Relaxed structures from a DFT study of cyclo[C(CHC)CHCHCHCH] adsorbed on Al-terminated RuAl(100)

They can include metastable forms and reference structures, such as a clean host or a free molecule. Learned potentials proposed many of the starting structures, and made any amorphous part.

A slab (Al48C7H5Ru36), relaxed in rev-vdW-DF2 with the first 48 atoms held:
96
Lattice="10.7907 0 0 -4.1503 9.9606 0 0 0 25" pbc="T T F"
Al 0 0 6
Al 4.15 0.83 6
Al 8.3 1.66 6
Al 1.66 2.49 6
Al 5.81 3.32 6
Al -0.83 4.15 6
Al 3.32 4.98 6
Al 7.471 5.81 6
Al 0.83 6.64 6
Al 4.98 7.471 6
Al -1.66 8.3 6
Al 2.49 9.131 6
Ru 2.075 0.415 7.496
Ru 6.225 1.245 7.496
Ru -0.415 2.075 7.496
Ru 3.735 2.905 7.496
Ru 7.886 3.735 7.496
Ru 1.245 4.565 7.496
Ru 5.395 5.395 7.496
Ru -1.245 6.225 7.496
Ru 2.905 7.056 7.496
Ru 7.055 7.886 7.496
Ru 0.415 8.716 7.496
Ru 4.565 9.546 7.496
Al 0 0 8.993
Al 4.15 0.83 8.993
Al 8.3 1.66 8.993
Al 1.66 2.49 8.993
Al 5.81 3.32 8.993
Al -0.83 4.15 8.993
Al 3.32 4.98 8.993
Al 7.471 5.81 8.993
Al 0.83 6.64 8.993
Al 4.98 7.471 8.993
Al -1.66 8.3 8.993
Al 2.49 9.131 8.993
Ru 2.075 0.415 10.489
Ru 6.225 1.245 10.489
Ru -0.415 2.075 10.489
Ru 3.735 2.905 10.489
Ru 7.886 3.735 10.489
Ru 1.245 4.565 10.489
Ru 5.395 5.395 10.489
Ru -1.245 6.225 10.489
Ru 2.905 7.056 10.489
Ru 7.055 7.886 10.489
Ru 0.415 8.716 10.489
Ru 4.565 9.546 10.489
Al 0.008 0.031 11.978
Al 4.135 0.835 11.993
Al 8.305 1.664 11.968
Al 1.672 2.446 11.997
Al 5.797 3.324 11.978
Al -0.836 4.141 11.969
Al 3.344 4.969 11.987
Al 7.453 5.809 11.992
Al 0.83 6.65 11.972
Al 4.992 7.465 11.964
Al -1.653 8.312 11.987
Al 2.476 9.136 11.964
Ru 6.224 1.243 13.514
Ru 7.884 3.747 13.497
Ru 1.256 4.552 13.459
Ru -1.232 6.218 13.454
Ru 2.921 7.049 13.459
Ru 7.072 7.907 13.478
Ru 4.564 9.56 13.513
Ru 2.08 0.367 13.617
Ru -0.417 2.099 13.56
Ru 3.729 2.925 13.57
Ru 5.38 5.394 13.575
Ru 0.39 8.694 13.557
Al 4.164 0.828 14.814
Al 8.291 1.693 14.792
Al 1.648 2.526 14.836
Al 5.828 3.323 14.805
Al 4.984 7.484 14.764
Al 2.483 9.098 14.761
Al 6.63 9.951 14.81
Al -0.838 4.205 14.874
Al 7.451 5.846 14.897
Al 0.872 6.607 14.863
Al 3.26 5.025 14.997
Al -1.642 8.125 15.042
C -1.719 6.307 15.951
C -1.118 5.229 16.765
C 1.278 6.089 16.85
C 2.608 5.399 17.045
C 0.25 5.106 17.151
H -1.804 4.532 17.273
H 1.137 7.094 17.279
H 3.449 5.952 17.479
C 0.906 3.9 17.594
C 2.277 4.097 17.575
H 0.392 2.979 17.875
H 3.018 3.349 17.866

A slab (Al48C7H5Ru36), relaxed in rev-vdW-DF2 with the first 48 atoms held:
96
Lattice="10.7907 0 0 -4.1503 9.9606 0 0 0 25" pbc="T T F"
Al 0 0 6
Al 4.15 0.83 6
Al 8.3 1.66 6
Al 1.66 2.49 6
Al 5.81 3.32 6
Al -0.83 4.15 6
Al 3.32 4.98 6
Al 7.471 5.81 6
Al 0.83 6.64 6
Al 4.98 7.471 6
Al -1.66 8.3 6
Al 2.49 9.131 6
Ru 2.075 0.415 7.496
Ru 6.225 1.245 7.496
Ru -0.415 2.075 7.496
Ru 3.735 2.905 7.496
Ru 7.886 3.735 7.496
Ru 1.245 4.565 7.496
Ru 5.395 5.395 7.496
Ru -1.245 6.225 7.496
Ru 2.905 7.056 7.496
Ru 7.055 7.886 7.496
Ru 0.415 8.716 7.496
Ru 4.565 9.546 7.496
Al 0 0 8.993
Al 4.15 0.83 8.993
Al 8.3 1.66 8.993
Al 1.66 2.49 8.993
Al 5.81 3.32 8.993
Al -0.83 4.15 8.993
Al 3.32 4.98 8.993
Al 7.471 5.81 8.993
Al 0.83 6.64 8.993
Al 4.98 7.471 8.993
Al -1.66 8.3 8.993
Al 2.49 9.131 8.993
Ru 2.075 0.415 10.489
Ru 6.225 1.245 10.489
Ru -0.415 2.075 10.489
Ru 3.735 2.905 10.489
Ru 7.886 3.735 10.489
Ru 1.245 4.565 10.489
Ru 5.395 5.395 10.489
Ru -1.245 6.225 10.489
Ru 2.905 7.056 10.489
Ru 7.055 7.886 10.489
Ru 0.415 8.716 10.489
Ru 4.565 9.546 10.489
Al 0.003 -0.001 11.963
Al 4.167 0.83 11.983
Al 8.283 1.655 11.983
Al 1.662 2.486 11.963
Al 5.806 3.302 12.009
Al -0.828 4.148 11.957
Al 3.333 4.973 11.963
Al 7.461 5.819 11.967
Al 0.826 6.649 11.961
Al 4.994 7.457 11.973
Al -1.654 8.303 11.974
Al 2.474 9.162 11.991
Ru 2.054 0.408 13.514
Ru -0.41 2.08 13.536
Ru 3.745 2.9 13.528
Ru 7.886 3.736 13.466
Ru 1.24 4.56 13.504
Ru -1.238 6.226 13.505
Ru 2.913 7.055 13.467
Ru 7.049 7.882 13.54
Ru 4.566 9.536 13.475
Ru 5.395 5.412 13.565
Ru 0.437 8.722 13.568
Ru 6.242 1.24 13.702
Al 4.083 0.823 14.808
Al 1.673 2.493 14.786
Al -0.853 4.155 14.779
Al 3.301 4.995 14.77
Al 7.487 5.797 14.786
Al 0.855 6.632 14.771
Al -1.66 8.295 14.787
Al 6.595 9.944 14.793
Al 8.389 1.653 14.852
Al 5.78 3.437 14.942
Al 4.952 7.507 14.886
Al 2.568 9.06 14.907
C 6.471 1.846 15.815
C 7.262 1.515 16.914
C 3.046 8.909 17.017
C 7.862 0.211 17.216
C 4.041 7.874 17.256
H 1.989 8.774 17.273
H 3.821 6.816 17.401
C 5.248 8.508 17.592
C 5.055 9.912 17.561
H 9.968 0.71 17.739
H 7.443 2.291 17.675
H 6.182 8 17.834

A slab (Al48C7H5Ru36), relaxed in rev-vdW-DF2 with the first 48 atoms held:
96
Lattice="10.7907 0 0 -4.1503 9.9606 0 0 0 25" pbc="T T F"
Al 0 0 6
Al 4.15 0.83 6
Al 8.3 1.66 6
Al 1.66 2.49 6
Al 5.81 3.32 6
Al -0.83 4.15 6
Al 3.32 4.98 6
Al 7.471 5.81 6
Al 0.83 6.64 6
Al 4.98 7.471 6
Al -1.66 8.3 6
Al 2.49 9.131 6
Ru 2.075 0.415 7.496
Ru 6.225 1.245 7.496
Ru -0.415 2.075 7.496
Ru 3.735 2.905 7.496
Ru 7.886 3.735 7.496
Ru 1.245 4.565 7.496
Ru 5.395 5.395 7.496
Ru -1.245 6.225 7.496
Ru 2.905 7.056 7.496
Ru 7.055 7.886 7.496
Ru 0.415 8.716 7.496
Ru 4.565 9.546 7.496
Al 0 0 8.993
Al 4.15 0.83 8.993
Al 8.3 1.66 8.993
Al 1.66 2.49 8.993
Al 5.81 3.32 8.993
Al -0.83 4.15 8.993
Al 3.32 4.98 8.993
Al 7.471 5.81 8.993
Al 0.83 6.64 8.993
Al 4.98 7.471 8.993
Al -1.66 8.3 8.993
Al 2.49 9.131 8.993
Ru 2.075 0.415 10.489
Ru 6.225 1.245 10.489
Ru -0.415 2.075 10.489
Ru 3.735 2.905 10.489
Ru 7.886 3.735 10.489
Ru 1.245 4.565 10.489
Ru 5.395 5.395 10.489
Ru -1.245 6.225 10.489
Ru 2.905 7.056 10.489
Ru 7.055 7.886 10.489
Ru 0.415 8.716 10.489
Ru 4.565 9.546 10.489
Al 4.126 0.836 11.976
Al 8.309 1.651 11.977
Al 1.669 2.487 11.976
Al 5.808 3.323 11.963
Al -0.831 4.155 11.966
Al 3.319 4.968 11.969
Al 7.477 5.812 11.97
Al 0.829 6.638 11.962
Al 4.985 7.486 11.969
Al -1.668 8.31 11.971
Al 2.513 9.128 11.978
Al 6.628 9.956 12.006
Ru 6.227 1.246 13.472
Ru -0.424 2.077 13.491
Ru 7.892 3.735 13.543
Ru 1.246 4.578 13.526
Ru 5.402 5.384 13.498
Ru -1.24 6.225 13.531
Ru 2.909 7.054 13.51
Ru 7.051 7.902 13.534
Ru 0.419 8.727 13.488
Ru 2.068 0.418 13.579
Ru 3.736 2.889 13.561
Ru 4.54 9.545 13.626
Al 1.635 2.5 14.798
Al 5.817 3.301 14.773
Al -0.816 4.135 14.792
Al 3.326 4.989 14.784
Al 7.467 5.83 14.785
Al 0.835 6.681 14.794
Al 4.986 7.424 14.785
Al -1.639 8.299 14.792
Al 4.191 0.793 14.852
Al 8.276 1.691 14.859
Al 2.412 9.122 14.875
Al 0.049 0.038 14.96
C 4.924 9.84 15.788
C 8.243 0.106 16.876
C 2.658 9.645 16.987
C 5.657 0.514 17.29
H 5.664 1.603 17.279
H 2.907 7.433 17.318
C 2.246 8.299 17.335
C 0.906 8.312 17.738
C 0.452 9.659 17.717
H 8.693 0.471 17.815
H 3.611 0.043 18.011
H 0.323 7.443 18.044
